Relaxed structures: Pd(001) on NbN(001) (rock salt structure)

The metal film is strained to fit the substrate, and the learned potential PET-MAD placed it. DFT then relaxed the substrate's upper half and the film's two nearest planes, with the rest of the film rigid.

The substrate's slab alone (40 N and 40 Nb atoms), relaxed in r2SCAN+rVV10:
80
Lattice="3.1134 9.3404 0 -9.3404 3.1134 0 0 0 26.2235" pbc="T T F"
N -4.687 1.564 5.5
N -1.573 1.564 5.5
N -7.8 4.677 5.5
N -4.687 4.677 5.5
N -1.573 4.677 5.5
N 1.54 4.677 5.5
N -4.687 7.791 5.5
N -1.573 7.791 5.5
N 1.54 7.791 5.5
N -4.687 10.904 5.5
Nb -0.018 0.006 5.794
Nb -6.245 3.12 5.794
Nb -3.132 3.12 5.794
Nb -0.018 3.119 5.794
Nb -6.245 6.233 5.794
Nb -3.132 6.233 5.794
Nb -0.018 6.233 5.794
Nb -6.245 9.346 5.794
Nb -3.132 9.346 5.794
Nb -0.018 9.346 5.794
N 0 0 7.846
Nb -4.67 1.557 7.847
Nb -1.557 1.557 7.847
N -6.227 3.114 7.846
N -3.113 3.114 7.846
N 0 3.114 7.846
Nb -7.784 4.67 7.847
Nb -4.67 4.67 7.847
Nb -1.557 4.67 7.847
Nb 1.557 4.67 7.847
N -6.227 6.227 7.846
N -3.113 6.227 7.846
N 0 6.227 7.846
Nb -4.67 7.784 7.847
Nb -1.557 7.784 7.847
Nb 1.557 7.784 7.847
N -6.227 9.34 7.846
N -3.113 9.34 7.846
N 0 9.34 7.846
Nb -4.67 10.897 7.847
N -1.546 1.397 10.038
N -4.685 1.722 10.038
N -4.659 4.511 10.037
N -7.802 4.837 10.035
N -1.573 4.837 10.036
N -7.776 7.624 10.037
N -1.548 7.626 10.037
N -4.685 7.948 10.037
N 1.541 7.946 10.037
N -4.661 10.738 10.038
Nb -9.184 3.106 10.137
Nb -6.39 3.129 10.132
Nb -2.957 3.106 10.136
Nb -0.165 3.128 10.132
Nb -6.072 6.22 10.132
Nb -3.276 6.24 10.136
Nb 0.155 6.219 10.133
Nb -6.389 9.35 10.137
Nb -2.957 9.334 10.131
Nb -0.162 9.354 10.138
Nb -1.569 1.585 12.109
Nb -7.782 4.637 12.107
Nb -1.568 4.636 12.108
Nb -4.675 4.702 12.109
Nb 1.561 4.707 12.108
Nb -4.67 7.753 12.109
Nb -1.557 7.817 12.107
Nb 1.566 7.759 12.109
Nb -4.68 10.926 12.108
Nb -1.551 10.868 12.109
N -0.019 0.007 12.406
N -6.214 3.108 12.397
N -3.138 3.115 12.41
N 0.013 3.115 12.39
N -6.249 6.228 12.401
N -3.096 6.228 12.402
N -0.017 6.226 12.392
N -6.208 9.34 12.41
N -3.131 9.345 12.396
N 0.016 9.337 12.406

The substrate's slab alone (40 N and 40 Nb atoms), relaxed in r2SCAN+rVV10:
80
Lattice="3.1134 9.3404 0 -9.3404 3.1134 0 0 0 26.2235" pbc="T T F"
N -4.687 1.564 5.5
N -1.573 1.564 5.5
N -7.8 4.677 5.5
N -4.687 4.677 5.5
N -1.573 4.677 5.5
N 1.54 4.677 5.5
N -4.687 7.791 5.5
N -1.573 7.791 5.5
N 1.54 7.791 5.5
N -4.687 10.904 5.5
Nb -0.018 0.006 5.794
Nb -6.245 3.12 5.794
Nb -3.132 3.12 5.794
Nb -0.018 3.119 5.794
Nb -6.245 6.233 5.794
Nb -3.132 6.233 5.794
Nb -0.018 6.233 5.794
Nb -6.245 9.346 5.794
Nb -3.132 9.346 5.794
Nb -0.018 9.346 5.794
N 0 0 7.846
Nb -4.67 1.557 7.847
Nb -1.557 1.557 7.847
N -6.227 3.114 7.846
N -3.113 3.114 7.846
N 0 3.114 7.846
Nb -7.784 4.67 7.847
Nb -4.67 4.67 7.847
Nb -1.557 4.67 7.847
Nb 1.557 4.67 7.847
N -6.227 6.227 7.846
N -3.113 6.227 7.846
N 0 6.227 7.846
Nb -4.67 7.784 7.847
Nb -1.557 7.784 7.847
Nb 1.557 7.784 7.847
N -6.227 9.34 7.846
N -3.113 9.34 7.846
N 0 9.34 7.846
Nb -4.67 10.897 7.847
N -4.692 1.563 10.049
N -1.579 1.563 10.049
N -7.806 4.676 10.049
N -4.692 4.676 10.049
N -1.579 4.677 10.049
N 1.535 4.676 10.049
N -4.692 7.79 10.049
N -1.579 7.79 10.049
N 1.534 7.79 10.049
N -4.692 10.903 10.049
Nb -6.25 3.118 10.189
Nb -3.136 3.118 10.189
Nb -0.023 3.118 10.189
Nb -6.25 6.231 10.189
Nb -3.136 6.232 10.189
Nb -0.023 6.232 10.189
Nb -6.25 9.345 10.189
Nb -3.136 9.345 10.189
Nb -0.023 9.345 10.189
Nb 3.09 9.345 10.189
Nb -1.561 1.552 12.155
Nb -7.788 4.666 12.155
Nb -4.675 4.666 12.155
Nb -1.561 4.666 12.155
Nb 1.552 4.666 12.155
Nb -4.675 7.779 12.155
Nb -1.561 7.779 12.155
Nb 1.552 7.779 12.155
Nb -4.675 10.893 12.155
Nb -1.561 10.893 12.155
N -6.231 3.111 12.47
N -3.118 3.111 12.47
N -0.005 3.111 12.47
N -6.231 6.224 12.47
N -3.118 6.224 12.47
N -0.005 6.224 12.47
N -6.231 9.338 12.47
N -3.118 9.338 12.47
N -0.005 9.338 12.47
N 3.109 9.338 12.47

The strained film alone (52 Pd atoms), relaxed in r2SCAN+rVV10:
52
Lattice="3.1134 9.3404 0 -9.3404 3.1134 0 0 0 26.2235" pbc="T T F"
Pd -0.096 1.284 14.651
Pd -3.927 1.763 14.651
Pd -1.772 3.439 14.651
Pd -5.604 3.918 14.651
Pd 0.383 5.116 14.651
Pd -3.448 5.595 14.651
Pd -7.28 6.074 14.651
Pd -1.293 7.271 14.651
Pd -5.125 7.75 14.651
Pd 0.862 8.948 14.651
Pd -2.97 9.427 14.651
Pd -6.801 9.906 14.651
Pd -4.646 11.582 14.651
Pd -2.012 1.523 16.608
Pd -5.843 2.002 16.608
Pd 0.144 3.199 16.608
Pd -3.688 3.678 16.608
Pd -7.52 4.157 16.608
Pd -1.533 5.355 16.608
Pd -5.364 5.834 16.608
Pd 0.623 7.031 16.608
Pd -3.209 7.51 16.608
Pd -7.041 7.989 16.608
Pd 2.778 8.708 16.608
Pd -1.054 9.187 16.608
Pd -4.886 9.666 16.608
Pd -0.096 1.283 18.589
Pd -3.928 1.762 18.589
Pd -1.772 3.438 18.589
Pd -5.604 3.918 18.589
Pd 0.383 5.115 18.589
Pd -3.449 5.594 18.589
Pd -7.281 6.073 18.589
Pd -1.293 7.27 18.589
Pd -5.125 7.749 18.589
Pd 0.862 8.947 18.589
Pd -2.97 9.426 18.589
Pd -6.802 9.905 18.589
Pd -4.646 11.581 18.589
Pd -2.012 1.523 20.535
Pd -5.844 2.001 20.535
Pd 0.144 3.199 20.535
Pd -3.688 3.678 20.535
Pd -7.52 4.157 20.535
Pd -1.533 5.354 20.535
Pd -5.365 5.833 20.535
Pd 0.623 7.031 20.535
Pd -3.209 7.51 20.535
Pd -7.041 7.989 20.535
Pd 2.778 8.707 20.535
Pd -1.054 9.186 20.535
Pd -4.886 9.665 20.535
